Relaxed surfaces of SnHfO4 (P2/c)

Miller indices refer to the conventional cell with roughly a = 4.8 Å, b = 5.7 Å, c = 5.2 Å, beta = 91.5°. A slab's termination, or an adsorbate's site, needn't be the most stable one. Unless it was free, the lattice is the bulk crystal's, which may come from another functional.

A (010) slab (4 Hf, 16 O and 4 Sn atoms), relaxed in r2SCAN:
24
Lattice="4.8285 0 0 -0.1017 5.2339 0 0 0 25.2411" pbc="T T F"
O 3.61 2.782 7.518
O 1.066 5.069 7.518
Sn -0.025 1.308 8.066
Hf 2.338 3.925 8.654
O 3.508 0.356 9.2
O 1.269 2.261 9.2
O 3.455 3.03 10.356
O 1.221 4.82 10.356
Hf 2.389 1.308 10.803
Sn -0.076 3.925 11.628
O 3.725 0.389 12.028
O 1.053 2.228 12.028
O 3.674 3.005 13.213
O 1.002 4.845 13.213
Sn -0.025 1.308 13.613
Hf 2.338 3.925 14.438
O 3.506 0.413 14.885
O 1.272 2.204 14.885
O 3.457 2.973 16.041
O 1.219 4.878 16.041
Hf 2.389 1.308 16.587
Sn -0.076 3.925 17.175
O 3.661 0.165 17.723
O 1.117 2.452 17.723

A (111) slab (8 Hf, 32 O and 8 Sn atoms), relaxed in r2SCAN:
48
Lattice="7.1903 0 0 3.3108 6.7305 0 0 0 26.5023" pbc="T T F"
O 3.453 6.123 7.569
O 5.649 3.909 7.931
O 7.87 5.869 7.862
O 2.396 3.48 8.445
Hf 5.927 0.386 8.528
Sn 7.531 4.044 8.505
O 7.513 1.931 8.634
Hf 4.09 4.733 8.777
Sn 2.255 1.52 9.12
O 4.284 1.577 9.368
O 5.389 6.311 9.622
O 9.781 6.019 10.054
O 7.333 4.287 10.51
O 4.539 4.083 10.806
O 2.234 2.123 11.058
Sn 4.289 2.184 11.44
Hf 5.893 5.552 11.489
O 6.301 1.713 11.571
O 4.18 0.111 11.831
Hf 7.831 3.005 12.033
Sn 9.508 6.377 12.015
O 4.348 6.462 12.478
O 9.264 4.474 12.649
O 6.451 4.262 13.041
O 4.05 2.469 13.462
O 1.237 2.257 13.854
O 6.153 0.269 14.024
Sn 0.993 0.354 14.487
Hf 2.67 3.726 14.47
O 6.321 6.619 14.672
O 4.201 5.018 14.932
Hf 4.609 1.178 15.013
Sn 6.212 4.547 15.063
O 8.267 4.607 15.444
O 5.962 2.648 15.697
O 3.168 2.444 15.993
O 0.721 0.711 16.449
O 5.112 0.42 16.88
O 6.217 5.154 17.135
Sn 8.247 5.211 17.383
Hf 6.412 1.997 17.725
O 2.988 4.799 17.869
Sn 2.97 2.687 17.998
Hf 4.574 6.345 17.975
O 8.105 3.25 18.057
O 2.632 0.862 18.64
O 4.852 2.822 18.571
O 7.048 0.608 18.933

A (110) slab (6 Hf, 24 O and 6 Sn atoms), relaxed in r2SCAN:
36
Lattice="5.2349 0 0 0.0938 7.5002 0 0 0 24.8719" pbc="T T F"
O 0.2 0.297 7.532
O 2.325 3.905 7.587
O 2.953 1.117 8.243
O 4.831 4.884 8.202
Hf 3.843 2.946 8.285
Sn 4.054 6.763 8.3
O 2.268 6.284 9.087
O 0.444 2.552 9.203
Hf 1.335 4.443 9.239
Sn 1.242 0.69 9.27
O 3.071 3.46 10.044
O 4.919 7.206 10.086
O 2.15 0.823 11.137
O 0.419 4.59 11.164
Sn 3.95 3.677 11.883
Hf 3.954 7.391 11.881
O 4.766 1.827 11.987
O 3.031 5.572 11.991
O 2.204 3.214 12.881
O 0.469 6.958 12.884
Hf 1.281 1.395 12.991
Sn 1.284 5.108 12.989
O 2.992 0.463 13.734
O 4.816 4.195 13.708
O 0.316 1.58 14.786
O 2.164 5.325 14.828
Sn 3.899 0.595 15.602
Hf 3.9 4.342 15.633
O 4.79 6.234 15.668
O 2.966 2.501 15.785
O 2.188 0.168 16.628
Sn 1.181 2.023 16.571
Hf 1.392 5.84 16.587
O 0.403 3.901 16.67
O 4.941 0.988 17.34
O 2.91 4.881 17.285

A (021) slab (10 Hf, 40 O and 10 Sn atoms), relaxed in r2SCAN:
60
Lattice="4.8285 0 0 -0.2034 11.9382 0 0 0 26.905" pbc="T T F"
O 1.67 3.549 7.437
O 0.588 9.537 7.417
O 1.289 0.65 7.558
O 0.847 6.577 7.566
Hf 2.136 5.263 8.249
Sn -0.06 11.176 8.294
Hf 2.249 2.041 8.571
Sn -0.06 8.031 8.57
O 3.507 3.755 9.147
O 3.746 0.639 9.207
O 3.35 6.714 9.222
O 3.509 9.683 9.155
O 1.218 5.251 10.03
O 0.902 11.247 10.109
O 1.051 2.25 10.164
O 1.164 8.208 10.186
Sn 4.693 3.879 10.724
Hf 2.272 9.875 10.731
Sn 4.787 0.696 11.106
Hf 2.299 6.68 11.142
O 3.659 2.316 11.666
O 3.371 8.33 11.714
O 3.613 5.267 11.812
O 3.316 11.25 11.864
O 0.969 3.923 12.529
O 1.152 9.855 12.585
O 1.273 0.825 12.669
O 0.951 6.829 12.69
Hf 2.318 2.526 13.206
Sn 4.667 8.483 13.276
Sn 4.685 5.285 13.629
Hf 2.206 11.242 13.699
O 3.454 1.004 14.236
O 3.573 6.939 14.215
O 3.372 3.913 14.32
O 3.555 9.844 14.376
O 1.208 2.517 15.041
O 0.911 8.501 15.093
O 1.152 5.437 15.191
O 0.864 11.451 15.239
Sn 4.769 1.134 15.799
Hf 2.225 7.087 15.763
Hf 2.251 3.892 16.174
Sn 4.659 9.889 16.181
O 3.36 5.56 16.719
O 3.472 11.518 16.741
O 3.622 2.52 16.796
O 3.305 8.517 16.875
O 0.981 1.19 17.698
O 1.014 4.084 17.75
O 1.174 7.054 17.683
O 1.016 10.012 17.758
Sn 4.584 5.737 18.335
Hf 2.274 11.726 18.334
Sn 4.583 2.591 18.611
Hf 2.387 8.505 18.656
O 3.438 1.179 19.347
O 3.676 7.191 19.339
O 3.936 4.231 19.488
O 2.853 10.219 19.468

A (11-1) slab (8 Hf, 32 O and 8 Sn atoms), relaxed in r2SCAN:
48
Lattice="7.0524 0 0 -3.2363 6.7666 0 0 0 26.6112" pbc="T T F"
O 2.054 4.846 7.79
O -0.956 5.447 7.881
O 4.414 2.87 7.978
O 0.543 2.312 8.467
Hf 2.573 3.107 8.628
Sn 0.849 6.181 8.609
O 2.726 0.946 8.819
Sn -1.059 3.623 8.894
Hf 0.835 0.137 9.004
O 5.76 0.329 9.394
O 4.491 5.027 9.78
O 0.371 4.788 10.047
O 2.695 3.113 10.635
O 5.549 2.829 10.825
O 0.826 0.782 10.951
Hf 5.813 0.918 11.456
O 3.813 0.403 11.606
Sn 4.185 4.263 11.615
O 2.661 5.59 11.936
Hf 0.684 5.014 12.027
Sn 2.308 1.689 12.054
O -1.323 5.154 12.552
O 0.868 3.103 12.727
O 3.673 2.912 13.095
O 6.036 1.133 13.516
O 1.789 0.942 13.884
O 0.743 5.657 14.06
Sn 0.348 2.356 14.557
Hf -1.264 5.797 14.584
O 3.812 5.221 14.676
O -1.157 3.642 15.005
Sn 2.287 6.549 14.996
Hf 3.896 3.127 15.155
O 1.83 3.263 15.66
O 4.16 1.215 15.786
O -0.038 0.931 15.976
O -0.951 6.023 16.565
O 1.982 5.785 16.832
O 3.949 3.716 17.217
Hf 1.821 3.907 17.607
Sn 3.715 0.422 17.717
O -0.07 3.099 17.792
Hf 0.083 0.938 17.983
Sn -1.428 4.631 18.002
O 2.114 1.733 18.144
O 5.295 1.174 18.634
O 0.377 5.365 18.731
O -2.634 5.966 18.822
